Relaxed structures from a DFT study of H at the (21-31) twin boundary in hcp Ru

They can include metastable forms and reference structures, such as a clean host or a free molecule. Learned potentials proposed many of the starting structures, and made any amorphous part.

A periodic cell (HRu167), relaxed in r2SCAN with the first 24 atoms held:
168
Lattice="8.6692 6.1701 0 -6.474 6.1701 0 0 0 24.8674" pbc="T T T"
Ru -2.416 6.273 0.571
Ru 2.632 6.273 0.571
Ru 7.68 6.273 0.571
Ru -1.919 2.56 0.914
Ru 3.129 2.56 0.914
Ru 1.702 8.73 0.914
Ru -0.534 4.715 1.592
Ru 4.514 4.715 1.592
Ru 3.087 10.885 1.592
Ru 0.551 2.303 1.689
Ru -0.875 8.473 1.689
Ru 4.173 8.473 1.689
Ru -2.361 2.955 23.524
Ru 2.687 2.955 23.524
Ru -3.431 5.287 23.465
Ru 1.617 5.287 23.465
Ru 6.665 5.287 23.465
Ru 1.261 9.125 23.524
Ru 0.234 3.251 24.295
Ru -1.192 9.421 24.295
Ru 3.856 9.421 24.295
Ru -5.105 6.892 24.648
Ru -0.057 6.892 24.648
Ru 4.99 6.892 24.648
Ru -3.016 4.413 2.412
Ru 2.03 4.412 2.408
Ru 0.603 10.582 2.408
Ru -4.118 6.793 2.52
Ru 0.93 6.794 2.521
Ru 5.979 6.794 2.519
Ru -0.164 0.365 3.27
Ru -1.591 6.533 3.269
Ru 3.458 6.533 3.269
Ru -1.247 2.758 3.488
Ru 3.799 2.758 3.484
Ru 2.374 8.927 3.485
Ru 1.268 2.467 4.178
Ru -0.156 8.637 4.168
Ru 4.892 8.635 4.169
Ru -4.865 4.87 4.269
Ru 0.179 4.871 4.271
Ru 5.229 4.871 4.269
Ru -2.341 4.578 5.018
Ru 2.7 4.581 5.001
Ru 1.276 10.75 5.003
Ru 1.634 6.976 5.147
Ru 6.683 6.978 5.146
Ru -3.413 6.979 5.153
Ru 0.538 0.519 5.869
Ru -0.895 6.689 5.869
Ru 4.154 6.687 5.876
Ru -1.971 9.109 6.032
Ru 3.078 9.107 6.029
Ru -0.531 2.941 6.072
Ru 0.56 8.792 6.75
Ru 5.609 8.799 6.748
Ru 1.984 2.631 6.76
Ru 5.951 5.042 6.894
Ru -4.144 5.052 6.901
Ru 0.906 5.05 6.899
Ru 3.429 4.754 7.641
Ru 2.008 10.934 7.638
Ru -1.618 4.771 7.662
Ru 2.361 7.134 7.795
Ru -2.67 7.154 7.785
Ru 7.424 7.155 7.768
Ru -5.213 6.871 8.506
Ru -0.171 6.863 8.493
Ru 4.888 6.865 8.486
Ru -1.259 9.276 8.608
Ru 3.798 9.286 8.602
Ru 0.192 3.104 8.663
Ru -2.318 2.813 9.276
Ru 2.717 2.818 9.331
Ru 1.29 8.994 9.29
Ru 1.582 5.197 9.534
Ru -3.441 5.21 9.579
Ru 6.65 5.216 9.556
Ru 4.082 4.911 10.274
Ru 2.692 11.076 10.279
Ru -0.577 1.128 10.362
Ru -0.893 4.853 10.382
Ru -1.993 7.295 10.406
Ru 3.071 7.303 10.359
Ru -4.517 7.102 11.027
Ru 0.565 7.069 11.02
Ru 5.593 7.057 11.04
Ru -0.517 9.403 11.08
Ru 4.541 9.393 11.088
Ru -1.704 2.937 11.835
H 1.48 2.58 11.883
Ru 3.268 2.987 11.868
Ru 1.944 9.096 11.862
Ru 7.281 5.444 12.214
Ru -2.85 5.477 12.237
Ru 2.231 5.498 12.228
Ru -5.499 6.007 13.009
Ru -0.434 6.019 12.995
Ru 4.618 6.058 13.014
Ru 0.601 3.573 13.147
Ru -0.937 9.752 13.333
Ru 4.125 9.751 13.35
Ru -0.887 1.445 13.977
Ru -2.308 7.612 14.003
Ru 2.744 7.618 14.019
Ru -1.933 3.863 14.074
Ru 3.1 3.885 14.124
Ru 1.652 10.029 14.119
Ru 1.601 1.734 14.8
Ru 0.171 7.917 14.816
Ru 5.23 7.923 14.833
Ru -3.769 5.531 14.928
Ru 1.272 5.521 14.897
Ru 6.323 5.54 14.929
Ru -1.253 5.802 15.668
Ru 3.798 5.81 15.69
Ru 2.371 11.978 15.673
Ru -0.142 3.403 15.812
Ru -1.593 9.583 15.909
Ru 3.452 9.581 15.908
Ru -2.675 3.704 16.564
Ru 2.359 3.703 16.578
Ru 0.93 9.875 16.588
Ru -3.028 7.468 16.666
Ru 2.017 7.463 16.672
Ru 7.073 7.47 16.673
Ru 0.924 1.599 17.4
Ru -0.503 7.756 17.414
Ru 4.547 7.764 17.42
Ru -4.483 5.364 17.558
Ru 0.561 5.358 17.552
Ru 5.614 5.368 17.565
Ru -1.96 5.656 18.274
Ru 3.084 5.656 18.281
Ru 1.661 11.828 18.282
Ru -0.88 3.24 18.43
Ru 4.163 3.233 18.448
Ru 2.737 9.405 18.449
Ru -3.411 3.549 19.154
Ru 1.63 3.548 19.155
Ru 0.206 9.718 19.161
Ru -3.76 7.301 19.302
Ru 1.288 7.299 19.304
Ru 6.339 7.303 19.302
Ru 0.188 1.418 20.053
Ru -1.239 7.585 20.058
Ru 3.809 7.587 20.06
Ru -5.231 5.195 20.184
Ru -0.184 5.193 20.178
Ru 4.863 5.194 20.187
Ru -2.7 5.489 20.904
Ru 2.347 5.489 20.906
Ru 7.395 5.491 20.904
Ru -1.612 3.073 21.021
Ru 3.434 3.072 21.025
Ru 2.008 9.242 21.026
Ru 0.884 3.37 21.71
Ru -0.542 9.539 21.713
Ru 4.507 9.54 21.71
Ru -4.454 7.16 21.96
Ru 0.594 7.159 21.962
Ru 5.642 7.16 21.963
Ru -0.497 1.277 22.69
Ru -1.924 7.446 22.692
Ru 3.124 7.446 22.693
Ru -0.886 5.058 22.789
Ru 4.161 5.059 22.791
Ru 2.735 11.228 22.789

A slab (HRu168, net moment 8.8 μB), relaxed in r2SCAN with the first 24 atoms held:
169
Lattice="8.6692 6.1701 0 -6.474 6.1701 0 0 0 36.56" pbc="T T F"
Ru -3.426 5.297 16.71
Ru 1.621 5.297 16.71
Ru 6.669 5.297 16.71
Ru -2.357 2.965 16.772
Ru 2.691 2.965 16.772
Ru 1.265 9.135 16.772
Ru 0.242 3.263 17.549
Ru -1.184 9.433 17.549
Ru 3.864 9.433 17.549
Ru -5.107 6.9 17.895
Ru -0.059 6.9 17.895
Ru 4.989 6.9 17.895
Ru -2.416 6.271 18.692
Ru 2.632 6.271 18.692
Ru 7.679 6.271 18.692
Ru -1.924 2.556 19.03
Ru 3.123 2.556 19.03
Ru 1.697 8.726 19.03
Ru -0.541 4.71 19.712
Ru 4.506 4.71 19.712
Ru 3.08 10.88 19.712
Ru 0.541 2.297 19.809
Ru -0.885 8.467 19.809
Ru 4.162 8.467 19.809
Ru -5.607 5.982 6.496
Ru -0.559 5.982 6.496
Ru 4.488 5.982 6.496
Ru 0.576 3.576 6.623
Ru -0.851 9.746 6.623
Ru 4.197 9.746 6.623
Ru -1.929 3.941 7.256
Ru 3.119 3.941 7.256
Ru 1.692 10.111 7.256
Ru -0.891 1.531 7.42
Ru -2.317 7.701 7.42
Ru 2.73 7.701 7.42
Ru 1.646 1.752 8.11
Ru 0.22 7.923 8.11
Ru 5.268 7.923 8.11
Ru -3.785 5.565 8.198
Ru 1.263 5.565 8.198
Ru 6.31 5.565 8.198
Ru -1.262 5.819 8.943
Ru 3.785 5.819 8.943
Ru 2.359 11.989 8.943
Ru -0.165 3.411 9.081
Ru -1.591 9.581 9.081
Ru 3.457 9.581 9.081
Ru -2.7 3.725 9.815
Ru 2.348 3.725 9.815
Ru 0.921 9.895 9.815
Ru -3.04 7.487 9.978
Ru 2.008 7.486 9.978
Ru 7.055 7.487 9.978
Ru 0.909 1.616 10.702
Ru -0.517 7.786 10.702
Ru 4.531 7.786 10.702
Ru -4.491 5.386 10.828
Ru 0.557 5.386 10.828
Ru 5.604 5.386 10.828
Ru -1.967 5.671 11.558
Ru 3.081 5.671 11.558
Ru 1.655 11.841 11.558
Ru -0.89 3.261 11.707
Ru 4.158 3.261 11.707
Ru 2.732 9.431 11.707
Ru -3.419 3.569 12.402
Ru 1.629 3.568 12.402
Ru 0.202 9.738 12.402
Ru -3.765 7.316 12.571
Ru 1.283 7.316 12.571
Ru 6.331 7.316 12.571
Ru 0.184 1.429 13.315
Ru -1.242 7.599 13.315
Ru 3.806 7.599 13.315
Ru -5.232 5.205 13.444
Ru -0.185 5.205 13.444
Ru 4.863 5.205 13.444
Ru -2.7 5.505 14.168
Ru 2.348 5.504 14.168
Ru 7.395 5.505 14.168
Ru -1.617 3.084 14.281
Ru 3.431 3.084 14.281
Ru 2.004 9.254 14.281
Ru 0.881 3.383 14.972
Ru -0.544 9.553 14.972
Ru 4.503 9.553 14.972
Ru -4.456 7.173 15.224
Ru 0.592 7.173 15.223
Ru 5.639 7.173 15.223
Ru -0.496 1.285 15.956
Ru -0.884 5.07 16.049
Ru 4.163 5.07 16.049
Ru -1.922 7.455 15.956
Ru 3.125 7.455 15.956
Ru 2.737 11.24 16.049
Ru -3.024 4.407 20.518
Ru 2.024 4.407 20.518
Ru 0.598 10.577 20.519
Ru -4.125 6.785 20.627
Ru 0.923 6.786 20.627
Ru 5.971 6.786 20.628
Ru -0.169 0.355 21.377
Ru -1.596 6.525 21.377
Ru 3.453 6.525 21.378
Ru -1.253 2.75 21.593
Ru 3.794 2.749 21.592
Ru 2.369 8.919 21.595
Ru 1.266 2.454 22.278
Ru -0.16 8.624 22.278
Ru 4.889 8.624 22.279
Ru -4.869 4.861 22.37
Ru 0.179 4.862 22.371
Ru 5.226 4.863 22.371
Ru -2.346 4.566 23.113
Ru 2.702 4.566 23.111
Ru 1.276 10.736 23.112
Ru -3.411 6.968 23.261
Ru 1.637 6.968 23.261
Ru 6.685 6.968 23.261
Ru 0.539 0.503 23.982
Ru -0.888 6.673 23.983
Ru 4.16 6.675 23.982
Ru 3.083 9.094 24.148
Ru -0.538 2.926 24.154
Ru -1.964 9.096 24.152
Ru 1.99 2.623 24.861
Ru 0.565 8.792 24.858
Ru 5.612 8.794 24.863
Ru -4.136 5.029 24.995
Ru 0.911 5.031 24.992
Ru 5.957 5.03 24.992
Ru -1.614 4.742 25.733
Ru 3.433 4.744 25.73
Ru 2.011 10.91 25.731
Ru -2.682 7.145 25.862
Ru 2.367 7.147 25.865
Ru 7.414 7.146 25.861
Ru -5.204 6.844 26.578
Ru -0.158 6.845 26.579
Ru 4.893 6.847 26.584
Ru 0.174 3.084 26.749
Ru -1.245 9.262 26.741
Ru 3.806 9.262 26.756
Ru -2.331 2.761 27.49
Ru 2.717 2.772 27.477
Ru 1.289 8.941 27.48
Ru -3.435 5.178 27.627
Ru 1.617 5.179 27.616
Ru 6.668 5.177 27.618
Ru -0.518 1.101 28.437
Ru -0.902 4.926 28.363
Ru 4.144 4.926 28.357
Ru -1.951 7.284 28.446
Ru 2.717 11.088 28.361
Ru 3.103 7.286 28.455
Ru 5.611 7.049 29.139
Ru -4.481 7.067 29.138
Ru 0.561 7.051 29.14
Ru 0.949 3.302 29.307
Ru 4.559 9.444 29.315
Ru -0.482 9.465 29.297
Ru -1.553 2.934 29.934
Ru 3.446 2.937 29.94
Ru 2.005 9.1 29.943
Ru 2.333 5.345 30.065
Ru 7.373 5.344 30.064
Ru -2.701 5.398 30.064
H -2.977 3.636 30.856

A slab (HRu167, net moment 7 μB), relaxed in r2SCAN with the first 24 atoms held:
168
Lattice="8.6692 6.1701 0 -6.474 6.1701 0 0 0 36.56" pbc="T T F"
Ru -3.426 5.297 16.71
Ru 1.621 5.297 16.71
Ru 6.669 5.297 16.71
Ru -2.357 2.965 16.772
Ru 2.691 2.965 16.772
Ru 1.265 9.135 16.772
Ru 0.242 3.263 17.549
Ru -1.184 9.433 17.549
Ru 3.864 9.433 17.549
Ru -5.107 6.9 17.895
Ru -0.059 6.9 17.895
Ru 4.989 6.9 17.895
Ru -2.416 6.271 18.692
Ru 2.632 6.271 18.692
Ru 7.679 6.271 18.692
Ru -1.924 2.556 19.03
Ru 3.123 2.556 19.03
Ru 1.697 8.726 19.03
Ru -0.541 4.71 19.712
Ru 4.506 4.71 19.712
Ru 3.08 10.88 19.712
Ru 0.541 2.297 19.809
Ru -0.885 8.467 19.809
Ru 4.162 8.467 19.809
Ru -5.607 5.982 6.496
Ru -0.56 5.982 6.496
Ru 4.488 5.982 6.496
Ru 0.575 3.576 6.623
Ru -0.851 9.746 6.623
Ru 4.197 9.746 6.623
Ru -1.929 3.941 7.255
Ru 3.119 3.941 7.255
Ru 1.692 10.111 7.255
Ru -0.891 1.531 7.42
Ru -2.317 7.701 7.42
Ru 2.73 7.701 7.42
Ru 1.646 1.753 8.11
Ru 0.22 7.923 8.11
Ru 5.267 7.923 8.11
Ru -3.785 5.565 8.198
Ru 1.262 5.565 8.198
Ru 6.31 5.565 8.198
Ru -1.263 5.819 8.943
Ru 3.785 5.819 8.943
Ru 2.359 11.989 8.943
Ru -0.165 3.411 9.081
Ru -1.591 9.581 9.081
Ru 3.457 9.581 9.081
Ru -2.701 3.725 9.814
Ru 2.347 3.725 9.814
Ru 0.921 9.895 9.814
Ru -3.04 7.487 9.978
Ru 2.007 7.487 9.978
Ru 7.055 7.487 9.978
Ru 0.909 1.616 10.702
Ru -0.517 7.786 10.702
Ru 4.53 7.786 10.702
Ru -4.491 5.386 10.828
Ru 0.556 5.386 10.828
Ru 5.604 5.386 10.828
Ru -1.967 5.671 11.558
Ru 3.081 5.671 11.558
Ru 1.655 11.841 11.558
Ru -0.89 3.261 11.707
Ru 4.158 3.261 11.707
Ru 2.732 9.431 11.707
Ru -3.419 3.569 12.402
Ru 1.628 3.568 12.402
Ru 0.202 9.739 12.402
Ru -3.765 7.316 12.571
Ru 1.283 7.316 12.571
Ru 6.331 7.316 12.571
Ru 0.184 1.429 13.315
Ru -1.242 7.599 13.315
Ru 3.806 7.599 13.315
Ru -5.232 5.206 13.444
Ru -0.185 5.205 13.444
Ru 4.863 5.205 13.444
Ru -2.7 5.505 14.168
Ru 2.347 5.505 14.168
Ru 7.395 5.505 14.168
Ru -1.617 3.084 14.281
Ru 3.431 3.084 14.281
Ru 2.004 9.254 14.281
Ru 0.882 3.382 14.972
Ru -0.545 9.553 14.972
Ru 4.503 9.553 14.972
Ru -4.456 7.173 15.224
Ru 0.592 7.173 15.223
Ru 5.639 7.173 15.223
Ru -0.496 1.285 15.956
Ru -0.884 5.07 16.049
Ru 4.163 5.07 16.049
Ru -1.922 7.455 15.956
Ru 3.125 7.455 15.956
Ru 2.737 11.24 16.049
Ru -3.023 4.407 20.519
Ru 2.025 4.406 20.521
Ru 0.597 10.576 20.518
Ru -4.124 6.786 20.628
Ru 0.924 6.786 20.631
Ru 5.97 6.785 20.627
Ru -0.17 0.354 21.376
Ru -1.595 6.525 21.377
Ru 3.453 6.525 21.376
Ru -1.252 2.75 21.595
Ru 3.795 2.747 21.594
Ru 2.368 8.917 21.594
Ru 1.266 2.454 22.278
Ru -0.159 8.623 22.278
Ru 4.888 8.623 22.276
Ru -4.87 4.86 22.371
Ru 0.179 4.86 22.374
Ru 5.226 4.861 22.368
Ru -2.344 4.566 23.113
Ru 2.699 4.564 23.117
Ru 1.276 10.735 23.109
Ru -3.408 6.968 23.258
Ru 1.636 6.968 23.261
Ru 6.686 6.968 23.261
Ru 0.54 0.504 23.979
Ru -0.884 6.672 23.985
Ru 4.159 6.672 23.979
Ru -0.539 2.926 24.145
Ru 3.083 9.094 24.149
Ru -1.963 9.094 24.151
Ru 1.991 2.623 24.857
Ru 0.564 8.791 24.86
Ru 5.61 8.793 24.863
Ru -4.138 5.028 24.99
Ru 0.916 5.032 25.024
Ru 5.96 5.031 24.99
Ru -1.613 4.741 25.727
Ru 3.436 4.744 25.739
Ru 2.013 10.906 25.73
Ru -2.681 7.144 25.862
Ru 2.374 7.137 25.875
Ru 7.415 7.142 25.864
Ru -5.199 6.843 26.578
Ru 4.895 6.845 26.564
Ru -0.162 6.854 26.602
Ru 0.178 3.084 26.737
Ru 3.791 9.24 26.758
Ru -1.252 9.257 26.751
Ru -2.336 2.777 27.476
Ru 2.705 2.779 27.477
Ru 1.276 8.942 27.477
Ru -3.422 5.178 27.606
Ru 1.62 5.174 27.624
Ru 6.663 5.187 27.603
Ru -0.884 4.909 28.358
Ru 4.142 4.9 28.353
Ru -1.961 7.289 28.449
Ru 3.107 7.263 28.436
Ru 2.708 11.102 28.35
Ru -0.496 1.142 28.46
Ru -4.475 7.008 29.131
Ru 0.559 7.073 29.124
Ru 5.605 7.055 29.122
Ru 0.922 3.243 29.308
Ru -0.486 9.504 29.305
Ru 4.567 9.464 29.297
Ru 3.504 2.913 29.893
Ru 2.03 9.125 29.915
Ru -1.635 2.922 29.951
Ru -2.709 5.338 30.061
Ru 7.358 5.363 30.062
H 1.973 3.04 30.784

A slab (HRu168, net moment 6.9 μB), relaxed in r2SCAN with the first 24 atoms held:
169
Lattice="8.6692 6.1701 0 -6.474 6.1701 0 0 0 36.56" pbc="T T F"
Ru -3.426 5.297 16.71
Ru 1.621 5.297 16.71
Ru 6.669 5.297 16.71
Ru -2.357 2.965 16.772
Ru 2.691 2.965 16.772
Ru 1.265 9.135 16.772
Ru 0.242 3.263 17.549
Ru -1.184 9.433 17.549
Ru 3.864 9.433 17.549
Ru -5.107 6.9 17.895
Ru -0.059 6.9 17.895
Ru 4.989 6.9 17.895
Ru -2.416 6.271 18.692
Ru 2.632 6.271 18.692
Ru 7.679 6.271 18.692
Ru -1.924 2.556 19.03
Ru 3.123 2.556 19.03
Ru 1.697 8.726 19.03
Ru -0.541 4.71 19.712
Ru 4.506 4.71 19.712
Ru 3.08 10.88 19.712
Ru 0.541 2.297 19.809
Ru -0.885 8.467 19.809
Ru 4.162 8.467 19.809
Ru -5.607 5.982 6.496
Ru -0.559 5.982 6.496
Ru 4.488 5.982 6.496
Ru 0.575 3.576 6.623
Ru -0.851 9.746 6.623
Ru 4.197 9.746 6.623
Ru -1.929 3.941 7.255
Ru 3.119 3.941 7.255
Ru 1.692 10.111 7.255
Ru -0.891 1.531 7.42
Ru -2.317 7.701 7.42
Ru 2.73 7.701 7.42
Ru 1.646 1.753 8.11
Ru 0.22 7.923 8.11
Ru 5.267 7.923 8.11
Ru -3.785 5.565 8.198
Ru 1.263 5.565 8.198
Ru 6.31 5.565 8.198
Ru -1.263 5.819 8.943
Ru 3.785 5.819 8.943
Ru 2.359 11.989 8.943
Ru -0.165 3.411 9.081
Ru -1.591 9.581 9.081
Ru 3.457 9.581 9.081
Ru -2.7 3.725 9.814
Ru 2.347 3.725 9.815
Ru 0.921 9.895 9.814
Ru -3.04 7.487 9.978
Ru 2.008 7.487 9.978
Ru 7.055 7.487 9.978
Ru 0.909 1.616 10.702
Ru -0.517 7.786 10.702
Ru 4.53 7.786 10.702
Ru -4.491 5.386 10.828
Ru 0.556 5.386 10.828
Ru 5.604 5.386 10.828
Ru -1.967 5.671 11.558
Ru 3.081 5.671 11.558
Ru 1.655 11.841 11.558
Ru -0.89 3.261 11.707
Ru 4.158 3.261 11.707
Ru 2.732 9.431 11.707
Ru -3.419 3.569 12.402
Ru 1.629 3.568 12.402
Ru 0.202 9.739 12.402
Ru -3.765 7.316 12.571
Ru 1.283 7.316 12.571
Ru 6.331 7.316 12.571
Ru 0.184 1.429 13.315
Ru -1.242 7.6 13.315
Ru 3.806 7.6 13.315
Ru -5.232 5.206 13.444
Ru -0.185 5.205 13.444
Ru 4.863 5.205 13.444
Ru -2.7 5.505 14.167
Ru 2.347 5.505 14.168
Ru 7.395 5.505 14.168
Ru -1.617 3.084 14.281
Ru 3.43 3.084 14.281
Ru 2.004 9.254 14.281
Ru 0.881 3.383 14.972
Ru -0.545 9.553 14.972
Ru 4.503 9.553 14.972
Ru -4.456 7.173 15.223
Ru 0.591 7.173 15.223
Ru 5.639 7.173 15.223
Ru -0.496 1.285 15.956
Ru -0.884 5.07 16.049
Ru 4.163 5.07 16.049
Ru -1.923 7.455 15.956
Ru 3.125 7.455 15.956
Ru 2.737 11.24 16.049
Ru -3.024 4.407 20.519
Ru 2.024 4.407 20.518
Ru 0.597 10.577 20.518
Ru -4.124 6.786 20.627
Ru 0.923 6.785 20.627
Ru 5.971 6.785 20.627
Ru -0.169 0.356 21.377
Ru -1.595 6.525 21.378
Ru 3.453 6.525 21.379
Ru -1.253 2.749 21.593
Ru 3.794 2.749 21.593
Ru 2.368 8.92 21.593
Ru 1.266 2.453 22.279
Ru -0.16 8.623 22.279
Ru 4.888 8.624 22.277
Ru -4.868 4.863 22.371
Ru 0.179 4.862 22.37
Ru 5.227 4.862 22.371
Ru -2.345 4.565 23.113
Ru 2.702 4.566 23.11
Ru 1.276 10.736 23.111
Ru -3.411 6.968 23.261
Ru 1.636 6.967 23.261
Ru 6.684 6.968 23.26
Ru 0.538 0.504 23.983
Ru -0.888 6.674 23.981
Ru 4.16 6.673 23.977
Ru -0.538 2.925 24.154
Ru -1.964 9.095 24.154
Ru 3.085 9.096 24.152
Ru 1.989 2.623 24.861
Ru 0.564 8.792 24.861
Ru 5.613 8.792 24.863
Ru -4.137 5.031 24.991
Ru 0.91 5.031 24.991
Ru 5.959 5.029 24.991
Ru -1.612 4.74 25.734
Ru 3.437 4.742 25.732
Ru 2.008 10.911 25.731
Ru -2.68 7.145 25.861
Ru 2.366 7.147 25.861
Ru 7.41 7.146 25.864
Ru -5.205 6.845 26.582
Ru -0.157 6.846 26.581
Ru 4.89 6.842 26.58
Ru -1.245 9.257 26.747
Ru 3.8 9.256 26.747
Ru 0.179 3.084 26.75
Ru -2.334 2.767 27.484
Ru 2.715 2.772 27.479
Ru 1.289 8.944 27.481
Ru -3.427 5.178 27.614
Ru 1.614 5.18 27.616
Ru 6.666 5.186 27.631
Ru 2.728 11.092 28.347
Ru -0.516 1.108 28.437
Ru -0.9 4.917 28.374
Ru 4.141 4.921 28.354
Ru -1.946 7.278 28.448
Ru 3.101 7.285 28.438
Ru -4.484 7.06 29.141
Ru 0.561 7.057 29.14
Ru 5.583 7.064 29.163
Ru 0.96 3.305 29.305
Ru -0.472 9.468 29.302
Ru 4.573 9.48 29.304
Ru -1.587 2.929 29.948
Ru 3.462 2.933 29.936
Ru 2.023 9.106 29.953
Ru -2.737 5.348 30.065
Ru 7.409 5.309 30.066
Ru 2.331 5.351 30.064
H 6.634 6.885 30.64

A slab (HRu168, net moment 9.1 μB), relaxed in r2SCAN with the first 24 atoms held:
169
Lattice="8.6692 6.1701 0 -6.474 6.1701 0 0 0 36.56" pbc="T T F"
Ru -3.426 5.297 16.71
Ru 1.621 5.297 16.71
Ru 6.669 5.297 16.71
Ru -2.357 2.965 16.772
Ru 2.691 2.965 16.772
Ru 1.265 9.135 16.772
Ru 0.242 3.263 17.549
Ru -1.184 9.433 17.549
Ru 3.864 9.433 17.549
Ru -5.107 6.9 17.895
Ru -0.059 6.9 17.895
Ru 4.989 6.9 17.895
Ru -2.416 6.271 18.692
Ru 2.632 6.271 18.692
Ru 7.679 6.271 18.692
Ru -1.924 2.556 19.03
Ru 3.123 2.556 19.03
Ru 1.697 8.726 19.03
Ru -0.541 4.71 19.712
Ru 4.506 4.71 19.712
Ru 3.08 10.88 19.712
Ru 0.541 2.297 19.809
Ru -0.885 8.467 19.809
Ru 4.162 8.467 19.809
H 2.084 3.97 5.74
Ru -5.599 5.983 6.495
Ru -0.555 5.999 6.5
Ru 4.503 6.002 6.491
Ru 0.552 3.56 6.596
Ru -0.841 9.743 6.624
Ru 4.187 9.75 6.62
Ru 3.11 3.952 7.215
Ru -1.933 3.925 7.261
Ru 1.693 10.112 7.26
Ru -0.886 1.533 7.422
Ru -2.316 7.699 7.423
Ru 2.729 7.705 7.422
Ru 1.638 1.76 8.11
Ru 0.216 7.924 8.117
Ru 5.267 7.922 8.11
Ru -3.792 5.572 8.203
Ru 1.257 5.563 8.207
Ru 6.306 5.563 8.202
Ru -1.265 5.811 8.944
Ru 3.781 5.814 8.935
Ru 2.357 11.99 8.943
Ru -0.173 3.416 9.091
Ru -1.584 9.581 9.085
Ru 3.458 9.581 9.082
Ru -2.703 3.726 9.815
Ru 2.354 3.723 9.813
Ru 0.926 9.896 9.817
Ru -3.038 7.488 9.975
Ru 2.009 7.486 9.979
Ru 7.054 7.487 9.979
Ru 0.911 1.619 10.697
Ru -0.516 7.782 10.706
Ru 4.531 7.785 10.702
Ru -4.491 5.386 10.829
Ru 0.559 5.384 10.823
Ru 5.603 5.386 10.826
Ru -1.966 5.671 11.559
Ru 3.082 5.671 11.557
Ru 1.655 11.842 11.559
Ru -0.889 3.259 11.708
Ru 4.159 3.261 11.705
Ru 2.733 9.431 11.709
Ru -3.419 3.568 12.403
Ru 1.628 3.569 12.399
Ru 0.203 9.738 12.401
Ru -3.765 7.317 12.57
Ru 1.284 7.315 12.573
Ru 6.331 7.316 12.572
Ru 0.185 1.429 13.316
Ru -1.242 7.599 13.315
Ru 3.807 7.599 13.315
Ru -5.233 5.206 13.444
Ru -0.183 5.205 13.445
Ru 4.863 5.205 13.444
Ru -2.701 5.505 14.168
Ru 2.348 5.504 14.167
Ru 7.395 5.504 14.168
Ru -1.617 3.084 14.28
Ru 3.43 3.084 14.281
Ru 2.005 9.254 14.281
Ru 0.882 3.382 14.971
Ru -0.545 9.553 14.972
Ru 4.503 9.552 14.971
Ru -4.456 7.173 15.224
Ru 0.592 7.173 15.223
Ru 5.64 7.173 15.223
Ru -0.496 1.285 15.956
Ru -0.884 5.07 16.049
Ru 4.164 5.07 16.049
Ru -1.922 7.454 15.957
Ru 3.125 7.455 15.957
Ru 2.737 11.24 16.049
Ru -3.024 4.407 20.518
Ru 2.024 4.407 20.518
Ru 0.597 10.577 20.518
Ru -4.125 6.786 20.627
Ru 0.923 6.786 20.627
Ru 5.971 6.786 20.627
Ru -0.169 0.355 21.377
Ru -1.595 6.526 21.377
Ru 3.452 6.526 21.377
Ru -1.253 2.749 21.593
Ru 3.795 2.749 21.593
Ru 2.368 8.919 21.593
Ru 1.266 2.454 22.278
Ru -0.16 8.624 22.278
Ru 4.888 8.624 22.278
Ru -4.869 4.862 22.37
Ru 0.179 4.862 22.37
Ru 5.226 4.862 22.37
Ru -2.346 4.566 23.112
Ru 2.702 4.566 23.112
Ru 1.276 10.736 23.112
Ru -3.411 6.968 23.261
Ru 1.637 6.968 23.261
Ru 6.685 6.968 23.261
Ru 0.539 0.504 23.982
Ru -0.887 6.674 23.982
Ru 4.16 6.674 23.982
Ru -0.538 2.925 24.153
Ru -1.964 9.095 24.153
Ru 3.083 9.095 24.153
Ru 1.99 2.623 24.86
Ru 0.564 8.793 24.86
Ru 5.611 8.793 24.86
Ru -4.137 5.031 24.992
Ru 0.91 5.031 24.992
Ru 5.958 5.031 24.992
Ru -1.613 4.742 25.731
Ru 3.435 4.742 25.731
Ru 2.009 10.912 25.731
Ru -2.683 7.146 25.862
Ru 2.365 7.146 25.862
Ru 7.413 7.146 25.862
Ru -5.206 6.845 26.582
Ru -0.158 6.845 26.582
Ru 4.89 6.845 26.582
Ru 0.179 3.086 26.747
Ru -1.247 9.256 26.747
Ru 3.801 9.256 26.747
Ru -2.333 2.772 27.48
Ru 2.715 2.772 27.48
Ru 1.289 8.942 27.48
Ru -3.43 5.179 27.616
Ru 1.618 5.179 27.616
Ru 6.666 5.179 27.616
Ru -0.52 1.114 28.45
Ru -0.904 4.925 28.359
Ru 4.144 4.925 28.359
Ru -1.946 7.284 28.45
Ru 2.718 11.095 28.359
Ru 3.102 7.284 28.45
Ru -4.483 7.058 29.142
Ru 0.565 7.058 29.142
Ru 5.612 7.058 29.142
Ru 0.951 3.299 29.303
Ru -0.475 9.469 29.303
Ru 4.572 9.469 29.303
Ru -1.595 2.935 29.938
Ru 3.453 2.935 29.938
Ru 2.027 9.105 29.938
Ru -2.725 5.341 30.064
Ru 2.323 5.341 30.064
Ru 7.37 5.341 30.064
